Relaxed point defects in SiBeNi2 (Fm-3m)

Each is one defect in a periodic cell, named by the atoms that it adds and removes. Nearby atoms may have rearranged, and its site needn't be the most stable one. Unless it was free, the lattice is the bulk crystal's, which may come from another functional.

One interstitial H atom (Be8HNi16Si8), relaxed in r2SCAN with the lattice free:
33
Lattice="-5.4354 -0.0038 5.3985 0 5.3947 5.3947 0 5.4023 -5.4024" pbc="T T T"
Si -2.681 5.382 -2.722
Ni -1.347 4.021 -1.35
Ni -1.315 6.748 -1.356
Si -2.749 2.718 0.017
Si -5.433 5.375 0.022
Be -2.683 5.381 0.012
Si -2.681 8.116 0.013
Ni -1.347 1.351 1.32
Ni -4.071 4.048 1.347
Ni -1.353 4.049 1.347
Ni -4.083 6.75 1.316
Ni -1.359 9.446 1.343
Ni -1.349 6.746 1.368
Si -5.433 2.723 2.674
Be -2.683 2.713 2.679
Be -5.433 5.394 2.692
Si -2.749 5.378 2.677
Be -2.747 8.112 2.675
Ni -3.889 1.347 4.048
Ni -4.083 4.017 4.048
Ni -1.349 4.07 4.045
Ni -4.115 6.744 4.043
Ni -1.541 6.745 4.044
Ni -4.081 9.468 4.041
Be -5.433 2.704 5.405
Si -5.433 5.389 5.4
Be -2.747 5.377 5.41
Be -5.433 8.096 5.394
Ni -4.077 4.045 6.746
Ni -4.081 6.742 6.767
Si -5.433 2.699 8.09
Be -5.433 5.374 8.075
H -5.433 6.653 9.354
